Relaxed structures from a DFT study of an adatom of Si on free-standing monolayer 2H-WS2

They can include metastable forms and reference structures, such as a clean host or a free molecule. Learned potentials proposed many of the starting structures, and made any amorphous part.

A slab (S72SiW36, charge -1, net moment 1 μB), relaxed in HSE06:
109
Lattice="18.9535 0 0 -9.4768 16.4142 0 0 0 19" pbc="T T F"
S 15.793 1.841 6.848
S 9.49 12.755 6.846
S -0.003 1.832 6.865
S 3.153 1.82 6.881
S 6.317 1.822 6.879
S 9.477 1.824 6.879
S 12.639 1.825 6.876
S -1.58 4.558 6.884
S 1.578 4.562 6.879
S 4.737 4.56 6.879
S 7.898 4.559 6.88
S 11.058 4.561 6.88
S 14.216 4.561 6.881
S -3.158 7.295 6.885
S -0.001 7.296 6.884
S 3.157 7.295 6.882
S 6.318 7.295 6.878
S 9.479 7.295 6.879
S 12.637 7.295 6.884
S -4.737 10.031 6.884
S -1.579 10.031 6.886
S 1.578 10.031 6.881
S 4.735 10.029 6.875
S 7.9 10.032 6.874
S 11.059 10.03 6.88
S -6.32 12.767 6.883
S -3.159 12.765 6.884
S -0.001 12.765 6.881
S 3.164 12.77 6.88
S 6.312 12.756 6.854
S -7.892 15.497 6.865
S -4.737 15.499 6.878
S -1.58 15.5 6.881
S 1.577 15.5 6.875
S 4.728 15.502 6.857
S 7.902 15.506 6.881
W 0.019 0.012 8.429
W 6.317 -0.001 8.438
W 9.479 0 8.436
W 15.777 0.035 8.401
W 1.568 2.738 8.433
W 4.737 2.735 8.435
W 7.897 2.735 8.436
W 11.058 2.736 8.435
W 14.227 2.731 8.433
W 17.365 2.72 8.433
W -3.159 5.47 8.44
W 0.001 5.471 8.44
W 3.158 5.471 8.438
W 6.317 5.471 8.436
W 9.477 5.471 8.437
W 12.636 5.47 8.44
W -4.737 8.207 8.443
W -1.579 8.207 8.443
W 1.579 8.208 8.441
W 4.739 8.208 8.436
W 7.899 8.207 8.434
W 11.055 8.208 8.439
W -6.319 10.943 8.439
W -3.159 10.943 8.443
W 0.001 10.943 8.442
W 3.16 10.942 8.436
W 6.317 10.945 8.427
W 9.479 10.954 8.432
W 7.916 13.645 8.396
W -4.738 13.679 8.439
W -1.579 13.677 8.441
W 1.58 13.679 8.436
W 4.759 13.689 8.422
W 11.037 13.678 8.431
W -6.321 16.404 8.433
W 3.161 16.411 8.428
S -0.005 1.816 10
S 3.153 1.82 9.988
S 6.316 1.823 9.994
S 9.479 1.824 9.994
S 12.64 1.819 9.989
S 15.801 1.804 10.004
S -1.581 4.547 9.993
S 1.579 4.557 9.997
S 4.738 4.558 9.994
S 7.897 4.559 9.994
S 11.056 4.558 9.996
S 14.218 4.553 9.996
S -3.158 7.293 10
S 0.001 7.294 10
S 3.161 7.295 9.995
S 6.319 7.297 9.993
S 9.475 7.296 9.995
S 12.634 7.294 9.998
S -4.74 10.033 10
S -1.578 10.032 10
S 1.583 10.033 9.999
S 4.743 10.035 9.992
S 7.896 10.037 9.988
S 11.051 10.037 9.995
S -6.33 12.771 9.992
S -3.16 12.768 10
S 0.004 12.768 9.999
S 3.176 12.776 9.983
S 6.341 12.773 9.982
S 9.461 12.782 10
S -7.906 15.502 9.998
S -4.741 15.502 9.997
S -1.578 15.504 9.996
S 1.585 15.503 9.992
S 4.754 15.517 9.983
S 7.912 15.516 10.045
Si 8.032 15.598 12.154

A slab (S72SiW36, charge -2), relaxed in r2SCAN+rVV10:
109
Lattice="19.0199 0 0 -9.5099 16.4717 0 0 0 19" pbc="T T F"
S 0.004 1.841 6.845
S 15.846 1.841 6.844
S 6.332 12.801 6.844
S 9.518 12.802 6.844
S -7.913 15.554 6.844
S 4.743 15.554 6.845
S 3.163 1.826 6.88
S 6.34 1.828 6.881
S 9.51 1.828 6.881
S 12.687 1.826 6.88
S -1.585 4.566 6.888
S 1.582 4.577 6.88
S 4.754 4.576 6.881
S 7.925 4.575 6.882
S 11.096 4.576 6.881
S 14.267 4.577 6.88
S -3.168 7.322 6.888
S -0.002 7.322 6.888
S 3.169 7.321 6.888
S 6.339 7.321 6.881
S 9.511 7.321 6.881
S 12.681 7.321 6.888
S -4.753 10.066 6.888
S -1.585 10.066 6.893
S 1.583 10.066 6.888
S 4.752 10.067 6.88
S 7.925 10.074 6.88
S 11.098 10.067 6.88
S -6.348 12.815 6.888
S -3.17 12.809 6.888
S -0.001 12.808 6.888
S 3.177 12.815 6.888
S -4.754 15.553 6.88
S -1.585 15.555 6.888
S 1.584 15.553 6.88
S 7.925 15.556 6.881
W 0.032 0.017 8.405
W 6.335 0 8.446
W 9.514 0 8.446
W 15.818 0.019 8.405
W 1.568 2.742 8.436
W 4.755 2.745 8.442
W 7.925 2.743 8.444
W 11.095 2.745 8.442
W 14.282 2.742 8.436
W 17.435 2.705 8.43
W 0.002 5.491 8.446
W 3.169 5.486 8.446
W 6.338 5.491 8.444
W 9.511 5.491 8.444
W 12.681 5.486 8.446
W 15.848 5.49 8.446
W 4.758 8.239 8.446
W 7.925 8.235 8.442
W 11.092 8.239 8.446
W 3.171 10.979 8.447
W 6.334 10.997 8.436
W 9.516 10.998 8.436
W 12.679 10.978 8.447
W -4.754 13.728 8.447
W 1.584 13.728 8.447
W 4.79 13.746 8.43
W 7.924 13.689 8.405
W 11.06 13.746 8.431
W -6.352 16.458 8.437
W 3.181 16.457 8.436
W -4.752 8.237 8.451
W -1.585 8.233 8.454
W 1.582 8.237 8.451
W -3.172 10.982 8.454
W 0.002 10.982 8.454
W -1.585 13.722 8.452
S -0.003 1.802 10.011
S 3.16 1.824 9.998
S 6.337 1.83 10.007
S 9.512 1.83 10.007
S 12.69 1.824 9.998
S 15.853 1.802 10.012
S -1.585 4.548 9.996
S 1.581 4.567 10.008
S 4.754 4.573 10.007
S 7.925 4.575 10.007
S 11.096 4.572 10.007
S 14.269 4.567 10.008
S -3.17 7.316 10.016
S -0.001 7.317 10.016
S 3.173 7.319 10.008
S 6.342 7.322 10.007
S 9.508 7.322 10.007
S 12.677 7.319 10.008
S -4.758 10.068 10.016
S -1.585 10.065 10.016
S 1.588 10.068 10.016
S 4.76 10.073 10.008
S 7.925 10.077 9.998
S 11.089 10.073 10.008
S -6.364 12.824 9.996
S -3.174 12.812 10.016
S 0.004 12.812 10.016
S 3.194 12.825 9.996
S 6.362 12.827 10.012
S 9.487 12.828 10.011
S -7.951 15.567 10.012
S -4.764 15.557 10.008
S -1.585 15.559 10.008
S 1.594 15.557 10.008
S 4.781 15.568 10.011
S 7.925 15.555 10.09
Si 7.925 15.55 12.156

A slab (S72SiW36, charge -2, net moment 2 μB), relaxed in r2SCAN+rVV10:
109
Lattice="19.0199 0 0 -9.5099 16.4717 0 0 0 19" pbc="T T F"
S 0.003 1.842 6.842
S 6.329 12.807 6.848
S -7.915 15.557 6.847
S 3.169 1.83 6.866
S 6.34 1.83 6.87
S 9.51 1.827 6.873
S 12.688 1.824 6.877
S 15.851 1.834 6.863
S -1.584 4.569 6.878
S 1.584 4.577 6.871
S 4.755 4.575 6.871
S 7.926 4.575 6.872
S 11.097 4.576 6.872
S 14.267 4.576 6.872
S -3.169 7.322 6.876
S -0.001 7.32 6.877
S 3.171 7.321 6.876
S 6.339 7.322 6.872
S 9.51 7.321 6.871
S 12.683 7.321 6.875
S -4.754 10.066 6.875
S -1.583 10.065 6.879
S 1.586 10.068 6.878
S 4.754 10.066 6.874
S 7.924 10.07 6.871
S 11.097 10.067 6.87
S -6.346 12.814 6.875
S -3.17 12.811 6.875
S 0.001 12.81 6.878
S 3.175 12.813 6.88
S 9.512 12.805 6.857
S 4.752 15.549 6.86
S -4.754 15.554 6.869
S -1.583 15.555 6.875
S 1.586 15.555 6.874
S 7.921 15.555 6.885
W 0.025 0.027 8.396
W 6.338 0.001 8.431
W 9.512 -0.001 8.434
W 15.826 0.004 8.431
W -1.573 2.724 8.428
W 1.576 2.74 8.427
W 4.754 2.744 8.429
W 7.925 2.744 8.431
W 11.096 2.745 8.431
W 14.276 2.747 8.43
W -3.171 5.49 8.435
W 0.001 5.488 8.434
W 3.17 5.487 8.433
W 6.34 5.49 8.431
W 9.511 5.491 8.431
W 12.682 5.49 8.433
W -4.754 8.237 8.436
W -1.586 8.234 8.438
W 1.585 8.236 8.437
W 4.757 8.237 8.434
W 7.925 8.237 8.43
W 11.094 8.237 8.432
W -6.339 10.981 8.432
W -3.171 10.982 8.437
W 0.001 10.982 8.438
W 3.173 10.981 8.437
W 6.337 10.995 8.431
W 9.512 10.984 8.426
W -4.756 13.726 8.432
W -1.585 13.725 8.436
W 1.585 13.728 8.437
W 4.774 13.729 8.435
W 7.905 13.695 8.413
W 11.077 13.742 8.422
W -6.344 16.469 8.424
W 3.177 16.457 8.432
S 0 1.809 9.998
S 3.167 1.826 9.986
S 6.338 1.832 9.99
S 9.51 1.83 9.991
S 12.687 1.827 9.987
S 15.852 1.825 9.999
S -1.581 4.561 9.989
S 1.584 4.568 9.992
S 4.755 4.572 9.991
S 7.926 4.575 9.991
S 11.096 4.575 9.991
S 14.265 4.574 9.995
S -3.17 7.32 9.998
S 0 7.316 9.996
S 3.173 7.318 9.993
S 6.342 7.322 9.992
S 9.509 7.321 9.991
S 12.679 7.32 9.993
S -4.757 10.067 9.997
S -1.585 10.066 9.997
S 1.587 10.067 9.997
S 4.759 10.069 9.995
S 7.927 10.071 9.988
S 11.093 10.07 9.991
S -6.354 12.821 9.984
S -3.174 12.814 9.996
S 0 12.812 9.998
S 3.181 12.814 9.994
S 6.349 12.822 10.009
S 9.495 12.814 9.988
S -7.941 15.572 9.987
S -4.762 15.557 9.989
S -1.586 15.558 9.993
S 1.587 15.558 9.997
S 4.763 15.554 10.007
S 7.909 15.553 10.043
Si 7.794 15.57 12.158

A slab (S72SiW36, charge -2, net moment 4 μB), relaxed in r2SCAN+rVV10:
109
Lattice="19.0199 0 0 -9.5099 16.4717 0 0 0 19" pbc="T T F"
S 0.001 1.836 6.843
S 3.169 1.83 6.847
S 6.34 1.83 6.843
S 9.51 1.83 6.843
S 12.681 1.83 6.846
S 15.849 1.835 6.843
S -1.585 4.573 6.849
S 1.585 4.577 6.846
S 4.755 4.575 6.844
S 7.925 4.575 6.843
S 11.095 4.575 6.843
S 14.265 4.577 6.846
S -3.17 7.321 6.846
S 0 7.321 6.846
S 3.169 7.321 6.844
S 6.34 7.321 6.843
S 9.51 7.321 6.843
S 12.681 7.321 6.844
S -4.755 10.066 6.846
S -1.585 10.066 6.847
S 1.585 10.066 6.846
S 4.754 10.065 6.846
S 7.925 10.067 6.846
S 11.096 10.065 6.846
S -6.342 12.812 6.849
S -3.17 12.811 6.846
S 0 12.811 6.845
S 3.172 12.812 6.849
S 6.336 12.807 6.843
S 9.514 12.807 6.843
S -7.919 15.555 6.843
S -4.754 15.556 6.846
S -1.585 15.556 6.844
S 1.584 15.556 6.846
S 4.75 15.555 6.842
S 7.925 15.556 6.879
W 0.03 0.017 8.404
W 3.171 -0.001 8.404
W 6.342 0.001 8.402
W 9.508 0.001 8.402
W 12.68 -0.001 8.404
W 15.821 0.016 8.404
W 1.584 2.747 8.404
W 4.756 2.746 8.402
W 7.925 2.744 8.401
W 11.094 2.746 8.401
W 14.266 2.746 8.404
W 17.435 2.741 8.407
W -3.169 5.492 8.404
W 0 5.492 8.404
W 3.172 5.492 8.402
W 6.339 5.491 8.401
W 9.511 5.491 8.401
W 12.678 5.492 8.402
W -4.755 8.236 8.403
W -1.585 8.234 8.404
W 1.585 8.236 8.403
W 4.754 8.233 8.402
W 7.925 8.235 8.401
W 11.095 8.233 8.402
W -6.338 10.981 8.404
W -3.171 10.982 8.404
W 0.001 10.982 8.404
W 3.168 10.981 8.404
W 6.339 10.981 8.404
W 9.511 10.981 8.404
W -4.754 13.725 8.404
W -1.585 13.726 8.403
W 1.584 13.725 8.404
W 4.759 13.729 8.407
W 7.925 13.693 8.404
W 11.092 13.728 8.407
S 0.004 1.836 9.968
S 3.172 1.832 9.96
S 6.341 1.831 9.959
S 9.51 1.831 9.959
S 12.678 1.831 9.96
S 15.846 1.836 9.968
S -1.585 4.575 9.961
S 1.587 4.578 9.961
S 4.756 4.576 9.959
S 7.925 4.575 9.958
S 11.094 4.575 9.959
S 14.263 4.578 9.96
S -3.17 7.321 9.962
S 0 7.322 9.962
S 3.17 7.321 9.961
S 6.341 7.32 9.959
S 9.509 7.32 9.959
S 12.68 7.32 9.96
S -4.754 10.065 9.961
S -1.585 10.066 9.96
S 1.585 10.065 9.961
S 4.754 10.063 9.96
S 7.925 10.063 9.96
S 11.096 10.063 9.96
S -6.34 12.811 9.962
S -3.169 12.811 9.961
S -0.001 12.811 9.962
S 3.17 12.811 9.961
S 6.337 12.805 9.968
S 9.513 12.805 9.968
S -7.918 15.557 9.968
S -4.752 15.557 9.961
S -1.585 15.557 9.96
S 1.582 15.557 9.96
S 4.748 15.557 9.968
S 7.925 15.557 9.951
Si 7.94 15.557 12.158

A slab (S72SiW36, charge -2), relaxed in HSE06:
109
Lattice="18.9535 0 0 -9.4768 16.4142 0 0 0 19" pbc="T T F"
S 0.006 1.84 6.845
S 15.793 1.839 6.846
S 6.309 12.757 6.847
S 9.489 12.757 6.846
S -7.88 15.499 6.844
S 4.726 15.499 6.847
S 3.154 1.821 6.882
S 6.319 1.823 6.885
S 9.479 1.823 6.885
S 12.644 1.821 6.883
S -1.577 4.551 6.89
S 1.579 4.563 6.884
S 4.739 4.561 6.885
S 7.899 4.561 6.886
S 11.06 4.561 6.885
S 14.22 4.562 6.884
S -3.155 7.297 6.89
S 0 7.297 6.89
S 3.159 7.297 6.891
S 6.319 7.297 6.885
S 9.48 7.297 6.885
S 12.639 7.297 6.89
S -4.735 10.033 6.89
S -1.577 10.032 6.895
S 1.58 10.032 6.89
S 4.737 10.033 6.884
S 7.899 10.039 6.883
S 11.061 10.033 6.884
S -6.323 12.772 6.89
S -3.157 12.766 6.89
S 0.002 12.766 6.89
S 3.168 12.772 6.891
S -4.736 15.5 6.883
S -1.577 15.502 6.891
S 1.581 15.5 6.884
S 7.9 15.503 6.88
W 0.036 0.02 8.398
W 6.317 0.001 8.444
W 9.482 0.001 8.444
W 15.764 0.021 8.399
W 1.565 2.733 8.434
W 4.739 2.736 8.44
W 7.899 2.735 8.442
W 11.06 2.736 8.44
W 14.233 2.733 8.434
W 17.376 2.698 8.427
W -3.158 5.472 8.444
W 0.003 5.472 8.444
W 3.16 5.469 8.444
W 6.318 5.473 8.442
W 9.48 5.473 8.442
W 12.639 5.469 8.444
W -4.734 8.209 8.449
W 1.579 8.209 8.449
W 4.742 8.211 8.444
W 7.899 8.21 8.44
W 11.056 8.211 8.444
W -6.317 10.943 8.444
W 3.161 10.943 8.444
W 6.315 10.959 8.435
W 9.484 10.96 8.434
W 7.9 13.641 8.399
W -4.736 13.68 8.444
W -1.578 13.677 8.449
W 1.581 13.68 8.444
W 4.773 13.698 8.428
W 11.025 13.699 8.427
W -6.327 16.403 8.434
W 3.172 16.404 8.434
W -1.577 8.206 8.451
W -3.158 10.945 8.451
W 0.003 10.945 8.451
S -0.002 1.792 10.002
S 3.15 1.818 9.991
S 6.317 1.825 10
S 9.482 1.825 10
S 12.648 1.819 9.991
S 15.8 1.794 10.003
S -1.577 4.531 9.988
S 1.577 4.551 10
S 4.739 4.557 10
S 7.899 4.56 9.999
S 11.06 4.558 10
S 14.222 4.551 10
S -3.156 7.292 10.008
S 0.001 7.292 10.008
S 3.163 7.295 10.002
S 6.322 7.299 10
S 9.477 7.299 10
S 12.635 7.295 10.002
S -4.74 10.034 10.008
S -1.577 10.032 10.008
S 1.585 10.034 10.008
S 4.746 10.04 10
S 7.9 10.044 9.991
S 11.053 10.04 10
S -6.341 12.782 9.988
S -3.161 12.769 10.008
S 0.006 12.769 10.008
S 3.185 12.782 9.989
S 6.345 12.786 10.003
S 9.454 12.786 10.003
S -7.925 15.516 10.002
S -4.747 15.504 10
S -1.578 15.506 10.002
S 1.591 15.504 10
S 4.77 15.516 10.003
S 7.9 15.503 10.102
Si 7.9 15.503 12.156

A slab (S72SiW36, charge +2), relaxed in HSE06:
109
Lattice="18.9535 0 0 -9.4768 16.4142 0 0 0 19" pbc="T T F"
S 6.314 1.818 7.236
S 9.477 1.818 7.223
S 12.64 1.818 7.236
S 4.737 4.549 7.237
S 14.217 4.549 7.237
S 7.897 4.552 7.22
S 11.057 4.552 7.22
S -3.158 7.282 7.231
S 0 7.272 7.24
S 3.158 7.282 7.231
S 6.317 7.287 7.222
S 9.477 7.288 7.218
S 12.637 7.287 7.222
S -4.741 10.025 7.229
S -1.581 10.022 7.228
S 1.581 10.022 7.228
S 4.741 10.025 7.229
S 7.899 10.025 7.232
S 11.055 10.025 7.232
S -3.171 12.767 7.237
S 0 12.762 7.227
S 3.171 12.767 7.237
S -1.583 15.498 7.23
S 1.584 15.498 7.23
S 0 1.799 7.32
S 3.156 1.816 7.263
S 15.798 1.816 7.263
S -1.581 4.533 7.262
S 1.582 4.533 7.262
S -6.334 12.767 7.257
S 6.335 12.767 7.257
S 9.477 12.762 7.259
S -7.912 15.505 7.317
S -4.753 15.508 7.259
S 4.754 15.508 7.259
S 7.912 15.505 7.317
W 3.175 0.02 8.841
W 15.779 0.02 8.841
W 1.611 2.728 8.844
W 4.751 2.736 8.81
W 7.901 2.732 8.785
W 11.052 2.732 8.785
W 14.203 2.736 8.81
W 17.343 2.728 8.844
W 0 5.458 8.815
W 3.167 5.468 8.802
W 6.323 5.466 8.785
W 9.477 5.465 8.778
W 12.631 5.466 8.785
W 15.787 5.468 8.802
W -1.581 8.199 8.79
W 1.581 8.199 8.79
W 4.741 8.199 8.785
W 7.898 8.195 8.783
W 11.055 8.195 8.783
W 14.213 8.199 8.785
W -3.161 10.936 8.788
W 0 10.936 8.785
W 3.161 10.936 8.788
W 6.319 10.927 8.797
W 9.477 10.921 8.805
W 12.635 10.927 8.797
W 7.913 13.644 8.838
W 11.041 13.644 8.838
W -4.744 13.675 8.81
W -1.58 13.674 8.789
W 1.58 13.674 8.789
W 4.744 13.675 8.81
W -3.152 16.412 8.8
W 0 16.41 8.786
W 3.152 16.412 8.8
W 9.477 16.406 8.882
S 9.477 1.82 10.344
S 7.904 4.556 10.342
S 11.05 4.556 10.342
S 6.321 7.287 10.343
S 9.477 7.282 10.341
S 12.632 7.287 10.344
S -4.733 10.016 10.349
S -1.578 10.026 10.346
S 1.579 10.026 10.346
S 4.734 10.016 10.349
S 0 12.759 10.345
S 3.204 1.841 10.402
S 6.34 1.824 10.358
S 12.614 1.824 10.358
S 15.75 1.841 10.402
S 0 1.897 10.435
S -1.596 4.578 10.377
S 1.597 4.578 10.377
S 4.757 4.568 10.358
S 14.197 4.568 10.358
S -3.164 7.298 10.351
S 0 7.298 10.355
S 3.164 7.298 10.351
S 7.893 10.002 10.354
S 11.061 10.002 10.354
S -6.304 12.731 10.372
S 6.304 12.731 10.372
S 9.477 12.707 10.397
S -3.152 12.756 10.352
S 3.153 12.756 10.352
S -7.825 15.452 10.434
S -4.708 15.495 10.374
S -1.569 15.495 10.35
S 1.57 15.495 10.35
S 4.708 15.496 10.374
S 7.825 15.452 10.434
Si 9.477 16.405 11.782

A slab (S72SiW36, charge +1, net moment 1 μB), relaxed in HSE06:
109
Lattice="18.9535 0 0 -9.4768 16.4142 0 0 0 19" pbc="T T F"
S 3.166 1.826 6.849
S 6.319 1.825 6.843
S 9.477 1.824 6.839
S 12.634 1.825 6.841
S 15.787 1.823 6.845
S 4.74 4.562 6.848
S 7.898 4.561 6.841
S 11.056 4.561 6.839
S 14.214 4.562 6.845
S -3.16 7.295 6.847
S 3.161 7.294 6.849
S 6.319 7.296 6.844
S 9.477 7.297 6.841
S 12.635 7.296 6.842
S -4.739 10.031 6.843
S -1.579 10.028 6.844
S 1.581 10.028 6.845
S 4.74 10.03 6.845
S 7.899 10.031 6.845
S 11.055 10.031 6.844
S -6.319 12.765 6.847
S -3.16 12.766 6.843
S 0.001 12.765 6.841
S 3.162 12.766 6.843
S 6.321 12.765 6.849
S -4.742 15.503 6.849
S -1.58 15.502 6.84
S 1.581 15.502 6.84
S 4.743 15.502 6.848
S 0.002 1.82 6.887
S -1.583 4.565 6.851
S 1.585 4.561 6.855
S 0.001 7.291 6.852
S 9.477 12.766 6.853
S -7.902 15.498 6.856
S 7.904 15.498 6.858
W 3.158 0.002 8.413
W 6.32 0 8.402
W 9.477 0 8.398
W 12.634 0 8.401
W 15.796 0.002 8.412
W 1.613 2.746 8.414
W 4.746 2.737 8.408
W 7.9 2.737 8.4
W 11.054 2.737 8.398
W 14.209 2.738 8.404
W 17.34 2.749 8.408
W 0 5.469 8.415
W 3.166 5.476 8.413
W 6.322 5.473 8.403
W 9.477 5.472 8.399
W 12.632 5.473 8.401
W 15.789 5.475 8.409
W -4.741 8.208 8.403
W -1.58 8.207 8.406
W 1.582 8.207 8.407
W 4.742 8.208 8.405
W 7.899 8.207 8.402
W 11.056 8.207 8.401
W -6.318 10.94 8.404
W -3.159 10.942 8.402
W 0.001 10.942 8.401
W 3.16 10.942 8.403
W 6.319 10.94 8.405
W 9.477 10.939 8.407
W -7.894 13.672 8.413
W -4.738 13.676 8.404
W -1.579 13.678 8.399
W 1.58 13.678 8.4
W 4.739 13.676 8.405
W 7.896 13.672 8.415
W 9.48 16.385 8.425
S -0.007 1.849 9.939
S 3.18 1.822 9.974
S 6.328 1.823 9.962
S 9.478 1.823 9.957
S 12.628 1.824 9.959
S 15.775 1.824 9.97
S -1.588 4.572 9.974
S 1.588 4.574 9.977
S 4.749 4.563 9.967
S 7.902 4.56 9.96
S 11.054 4.56 9.958
S 14.205 4.563 9.964
S -3.163 7.301 9.964
S 0 7.3 9.967
S 3.164 7.302 9.967
S 6.322 7.296 9.963
S 9.478 7.294 9.96
S 12.633 7.296 9.961
S -4.738 10.03 9.961
S -1.579 10.033 9.961
S 1.58 10.033 9.962
S 4.739 10.031 9.963
S 7.898 10.027 9.964
S 11.058 10.027 9.963
S -6.311 12.759 9.966
S -3.156 12.766 9.96
S 0 12.767 9.958
S 3.157 12.766 9.961
S 6.312 12.759 9.967
S 9.478 12.757 9.97
S -7.882 15.487 9.979
S -4.732 15.5 9.963
S -1.576 15.501 9.958
S 1.578 15.502 9.958
S 4.732 15.501 9.963
S 7.883 15.488 9.98
Si -0.041 1.82 12.161

A slab (S72SiW36, charge +1, net moment 1 μB), relaxed in HSE06:
109
Lattice="18.9535 0 0 -9.4768 16.4142 0 0 0 19" pbc="T T F"
S 0.008 1.814 7.119
S 3.16 1.825 7.081
S 6.319 1.822 7.065
S 9.478 1.82 7.056
S 12.637 1.819 7.059
S 15.796 1.821 7.07
S 1.589 4.541 7.089
S -1.572 4.552 7.077
S 4.741 4.555 7.074
S 7.898 4.558 7.06
S 11.057 4.558 7.054
S 14.219 4.558 7.059
S -3.152 7.291 7.061
S 0.01 7.281 7.074
S 3.166 7.288 7.075
S 6.322 7.292 7.069
S 9.478 7.294 7.061
S 12.639 7.294 7.055
S -4.733 10.028 7.058
S -1.569 10.024 7.062
S 1.591 10.024 7.07
S 4.749 10.028 7.076
S 7.901 10.03 7.075
S 11.057 10.029 7.064
S -6.317 12.763 7.066
S -3.153 12.762 7.059
S 0.011 12.761 7.062
S 3.176 12.764 7.076
S 6.338 12.767 7.092
S 9.474 12.764 7.083
S -7.902 15.503 7.085
S -4.736 15.501 7.066
S -1.575 15.498 7.058
S 1.586 15.497 7.062
S 4.748 15.499 7.079
S 7.908 15.499 7.12
W 12.635 -0.001 8.625
W 15.782 0.02 8.645
W 4.749 2.732 8.635
W 7.903 2.733 8.618
W 11.056 2.734 8.614
W 14.208 2.739 8.622
W 17.349 2.736 8.643
W -3.159 5.471 8.623
W 0.006 5.461 8.64
W 3.168 5.468 8.639
W 6.325 5.468 8.627
W 9.48 5.468 8.617
W 12.636 5.47 8.614
W -4.734 8.203 8.616
W -1.574 8.202 8.623
W 1.587 8.201 8.631
W 4.746 8.202 8.632
W 7.903 8.201 8.627
W 11.061 8.202 8.618
W -6.312 10.936 8.621
W -3.152 10.937 8.617
W 0.008 10.938 8.622
W 3.167 10.938 8.632
W 6.325 10.936 8.641
W 9.484 10.933 8.635
W -7.89 13.667 8.635
W -4.73 13.673 8.621
W -1.572 13.674 8.617
W 1.586 13.675 8.624
W 4.749 13.677 8.643
W -6.306 16.412 8.635
W -3.151 16.411 8.621
W 0.004 16.411 8.617
W 1.606 2.73 8.66
W 7.915 13.658 8.663
W -9.457 16.401 8.666
S -0.023 1.847 10.226
S 3.19 1.815 10.206
S 6.335 1.817 10.183
S 9.481 1.821 10.175
S 12.627 1.827 10.179
S 15.767 1.84 10.202
S -1.59 4.57 10.194
S 1.594 4.568 10.205
S 4.754 4.558 10.193
S 7.907 4.555 10.179
S 11.059 4.557 10.173
S 14.208 4.565 10.178
S -3.159 7.296 10.179
S 0.003 7.295 10.189
S 3.167 7.295 10.192
S 6.327 7.289 10.188
S 9.485 7.287 10.179
S 12.64 7.291 10.174
S -4.73 10.025 10.176
S -1.575 10.027 10.179
S 1.583 10.028 10.187
S 4.742 10.022 10.193
S 7.906 10.017 10.194
S 11.07 10.018 10.183
S 6.317 12.749 10.207
S 9.5 12.741 10.207
S -6.301 12.753 10.184
S -3.15 12.76 10.176
S 0.004 12.763 10.179
S 3.16 12.763 10.19
S -7.857 15.477 10.201
S -4.72 15.493 10.184
S -1.571 15.497 10.177
S 1.577 15.5 10.18
S 4.723 15.505 10.195
S 7.866 15.511 10.231
Si 18.328 0.373 11.946

A slab (S72SiW36, net moment 2 μB), relaxed in HSE06:
109
Lattice="18.9535 0 0 -9.4768 16.4142 0 0 0 19" pbc="T T F"
S 0.003 1.831 6.831
S 3.16 1.825 6.837
S 6.32 1.825 6.836
S 9.478 1.825 6.836
S 12.638 1.825 6.837
S 15.795 1.831 6.831
S -1.578 4.56 6.839
S 1.581 4.562 6.837
S 4.74 4.561 6.836
S 7.899 4.561 6.836
S 11.058 4.561 6.836
S 14.217 4.562 6.837
S -3.157 7.296 6.838
S 0.002 7.296 6.838
S 3.16 7.297 6.838
S 6.319 7.296 6.836
S 9.479 7.296 6.836
S 12.638 7.297 6.838
S -4.736 10.032 6.838
S -1.578 10.032 6.839
S 1.581 10.032 6.839
S 4.739 10.031 6.837
S 7.899 10.032 6.837
S 11.059 10.031 6.837
S -6.317 12.768 6.839
S -3.157 12.767 6.839
S 0.002 12.767 6.839
S 3.162 12.768 6.84
S 6.315 12.763 6.831
S 9.483 12.763 6.831
S -7.889 15.502 6.831
S -4.735 15.503 6.837
S -1.578 15.503 6.838
S 1.58 15.503 6.837
S 4.734 15.502 6.831
S 7.899 15.503 6.852
W 0.021 0.012 8.389
W 3.162 -0.001 8.395
W 6.32 0.001 8.395
W 9.478 0.001 8.395
W 12.636 -0.001 8.395
W 15.777 0.012 8.388
W -1.578 2.732 8.395
W 1.58 2.739 8.395
W 4.741 2.737 8.394
W 7.899 2.737 8.394
W 11.057 2.737 8.394
W 14.218 2.739 8.394
W -3.158 5.473 8.396
W 0.003 5.473 8.396
W 3.161 5.473 8.395
W 6.32 5.473 8.394
W 9.479 5.473 8.394
W 12.637 5.473 8.395
W -4.736 8.208 8.396
W -1.578 8.208 8.397
W 1.581 8.208 8.396
W 4.74 8.208 8.395
W 7.899 8.208 8.394
W 11.058 8.208 8.395
W -6.316 10.943 8.396
W -3.157 10.944 8.397
W 0.002 10.944 8.397
W 3.161 10.943 8.396
W 6.317 10.944 8.395
W 9.481 10.944 8.394
W -7.9 13.682 8.395
W -4.736 13.68 8.396
W -1.578 13.679 8.397
W 1.581 13.68 8.396
W 4.744 13.682 8.395
W 7.899 13.658 8.388
S 0.004 1.825 9.956
S 3.161 1.825 9.952
S 6.32 1.826 9.953
S 9.478 1.826 9.953
S 12.637 1.825 9.952
S 15.794 1.825 9.956
S -1.578 4.558 9.953
S 1.582 4.561 9.954
S 4.741 4.56 9.953
S 7.899 4.561 9.952
S 11.057 4.56 9.953
S 14.216 4.561 9.954
S -3.157 7.296 9.955
S 0.002 7.296 9.955
S 3.161 7.296 9.954
S 6.32 7.296 9.953
S 9.478 7.296 9.953
S 12.637 7.296 9.954
S -4.737 10.032 9.955
S -1.578 10.032 9.955
S 1.582 10.032 9.955
S 4.74 10.031 9.954
S 7.899 10.031 9.952
S 11.058 10.031 9.954
S -6.318 12.769 9.953
S -3.157 12.768 9.955
S 0.002 12.768 9.955
S 3.163 12.769 9.953
S 6.321 12.766 9.956
S 9.477 12.766 9.956
S -7.894 15.505 9.956
S -4.736 15.504 9.954
S -1.578 15.504 9.954
S 1.58 15.504 9.954
S 4.739 15.505 9.956
S 7.899 15.503 9.95
Si 7.896 15.501 12.169
